Relaxed structures from a DFT study of gaseous Ga(C5Me5)Me2; name: dimethyl(pentamethylcyclopentadienyl)gallium

They can include metastable forms and fragments. An ion may have rearranged or come apart. Learned potentials proposed many of the starting structures.

The neutral form of Ga(C5Me5)Me2 (12 C, 1 Ga and 21 H atoms, singlet), relaxed in ωB97X-D3(BJ):
34
pbc="F F F"
Ga 0.184 -1.155 0.962
C -2.498 -0.882 -0.564
C -1.175 -0.174 -0.394
C 0.054 -0.546 -1.111
C 0.162 -1.71 -2.066
C 0.939 0.568 -1.02
C 2.347 0.639 -1.54
C 0.296 1.601 -0.299
C 0.948 2.894 0.108
C -0.985 1.161 0.086
C -1.958 1.945 0.922
H -2.995 -0.566 -1.497
H -3.186 -0.668 0.268
H -2.375 -1.974 -0.613
H -0.304 -1.466 -3.036
H 1.21 -1.98 -2.259
H -0.341 -2.608 -1.678
H 2.453 1.45 -2.279
H 2.654 -0.298 -2.027
H 3.065 0.849 -0.729
H 1.523 3.334 -0.723
H 1.65 2.753 0.949
H 0.203 3.639 0.424
H -2.878 1.376 1.118
H -1.523 2.224 1.897
H -2.249 2.882 0.419
C 1.231 -0.094 2.244
H 0.698 0.818 2.548
H 1.444 -0.692 3.144
H 2.192 0.214 1.804
C -0.159 -3.089 1.197
H -0.26 -3.341 2.265
H 0.695 -3.667 0.805
H -1.062 -3.438 0.675

The cation of Ga(C5Me5)Me2 (12 C, 1 Ga and 21 H atoms, charge +1, doublet), relaxed in ωB97X-D3(BJ):
34
pbc="F F F"
Ga -0.21 -1.508 1.066
C -2.351 -0.629 -0.822
C -0.972 -0.131 -0.419
C 0.199 -0.26 -1.271
C 0.388 -1.263 -2.353
C 1.141 0.788 -0.944
C 2.508 0.889 -1.547
C 0.561 1.615 0.007
C 1.157 2.809 0.684
C -0.761 1.107 0.306
C -1.74 1.779 1.198
H -2.793 0.03 -1.585
H -3.042 -0.66 0.034
H -2.307 -1.644 -1.239
H 0.188 -0.782 -3.328
H 1.427 -1.626 -2.391
H -0.295 -2.117 -2.261
H 2.455 0.873 -2.647
H 3.14 0.04 -1.238
H 3.018 1.813 -1.247
H 2.11 3.105 0.227
H 1.345 2.6 1.75
H 0.474 3.672 0.637
H -2.59 1.134 1.457
H -1.257 2.138 2.12
H -2.142 2.675 0.69
C 1.092 -0.734 2.282
H 0.619 0.036 2.911
H 1.506 -1.51 2.943
H 1.918 -0.259 1.734
C -1.066 -3.237 0.845
H -0.642 -3.968 1.548
H -0.933 -3.617 -0.179
H -2.148 -3.159 1.033

The anion of Ga(C5Me5)Me2 (12 C, 1 Ga and 21 H atoms, charge -1, doublet), relaxed in ωB97X-D3(BJ):
34
pbc="F F F"
Ga -1.734 -0.414 -0.787
C 1.006 1.26 2.404
C 0.94 0.521 1.096
C 1.211 -0.889 0.944
C 1.628 -1.78 2.084
C 0.938 -1.252 -0.365
C 1.108 -2.596 -1.013
C 0.415 -0.082 -1.069
C 0.633 0.093 -2.561
C 0.502 1.026 -0.12
C 0.13 2.458 -0.402
H 0.194 0.951 3.09
H 0.911 2.348 2.258
H 1.959 1.079 2.934
H 2.551 -1.418 2.573
H 0.85 -1.829 2.868
H 1.818 -2.812 1.748
H 1.427 -3.363 -0.289
H 1.863 -2.569 -1.821
H 0.157 -2.934 -1.465
H 0.282 -0.789 -3.121
H 1.704 0.243 -2.801
H 0.079 0.959 -2.955
H 0.956 3.148 -0.152
H -0.753 2.78 0.18
H -0.118 2.607 -1.463
C -2.728 1.069 -1.766
H -2.69 2.019 -1.203
H -2.338 1.252 -2.781
H -3.79 0.781 -1.866
C -2.208 -0.464 1.172
H -3.23 -0.858 1.313
H -2.168 0.556 1.596
H -1.507 -1.098 1.738
